Relaxed structures: RuZn6

In RuZn6, every Ru atom was replaced by Cu, Mo or Ir. Each began in the structure of RuZn6, and the atoms and the lattice relaxed within its symmetry.

RuZn6 (Fm-3m), relaxed in AM05 (VASP):
{"group": "Fm-3m", "cell": {"a": 7.443}, "sites": [["Ru", "4a", 0, 0, 0], ["Zn", "24d", 0, 0.25, 0.25]]}

RuZn6 (Fm-3m), relaxed in TM (VASP):
{"group": "Fm-3m", "cell": {"a": 7.443}, "sites": [["Ru", "4a", 0, 0, 0], ["Zn", "24d", 0, 0.25, 0.25]]}

RuZn6 (Fm-3m), relaxed in vdW-DF-cx (SIESTA):
{"group": "Fm-3m", "cell": {"a": 7.446}, "sites": [["Ru", "4a", 0, 0, 0], ["Zn", "24d", 0, 0.25, 0.25]]}

CuZn6 (Fm-3m), relaxed in PBEsol (our DFT code):
{"group": "Fm-3m", "cell": {"a": 7.407}, "sites": [["Cu", "4a", 0, 0, 0], ["Zn", "24d", 0, 0.25, 0.25]]}

CuZn6 (Fm-3m), relaxed in AM05 (VASP):
{"group": "Fm-3m", "cell": {"a": 7.42}, "sites": [["Cu", "4a", 0, 0, 0], ["Zn", "24d", 0, 0.25, 0.25]]}

CuZn6 (Fm-3m), relaxed in TM (VASP):
{"group": "Fm-3m", "cell": {"a": 7.391}, "sites": [["Cu", "4a", 0, 0, 0], ["Zn", "24d", 0, 0.25, 0.25]]}

CuZn6 (Fm-3m), relaxed in vdW-DF-cx (SIESTA):
{"group": "Fm-3m", "cell": {"a": 7.428}, "sites": [["Cu", "4a", 0, 0, 0], ["Zn", "24d", 0, 0.25, 0.25]]}

MoZn6 (Fm-3m), relaxed in AM05 (VASP):
{"group": "Fm-3m", "cell": {"a": 7.589}, "sites": [["Mo", "4a", 0, 0, 0], ["Zn", "24d", 0, 0.25, 0.25]]}

MoZn6 (Fm-3m), relaxed in TM (VASP):
{"group": "Fm-3m", "cell": {"a": 7.572}, "sites": [["Mo", "4a", 0, 0, 0], ["Zn", "24d", 0, 0.25, 0.25]]}

IrZn6 (Fm-3m), relaxed in PBEsol (our DFT code):
{"group": "Fm-3m", "cell": {"a": 7.449}, "sites": [["Ir", "4a", 0, 0, 0], ["Zn", "24d", 0, 0.25, 0.25]]}

IrZn6 (Fm-3m), relaxed in AM05 (VASP):
{"group": "Fm-3m", "cell": {"a": 7.454}, "sites": [["Ir", "4a", 0, 0, 0], ["Zn", "24d", 0, 0.25, 0.25]]}

IrZn6 (Fm-3m), relaxed in TM (VASP):
{"group": "Fm-3m", "cell": {"a": 7.448}, "sites": [["Ir", "4a", 0, 0, 0], ["Zn", "24d", 0, 0.25, 0.25]]}

IrZn6 (Fm-3m), relaxed in vdW-DF-cx (SIESTA):
{"group": "Fm-3m", "cell": {"a": 7.465}, "sites": [["Ir", "4a", 0, 0, 0], ["Zn", "24d", 0, 0.25, 0.25]]}
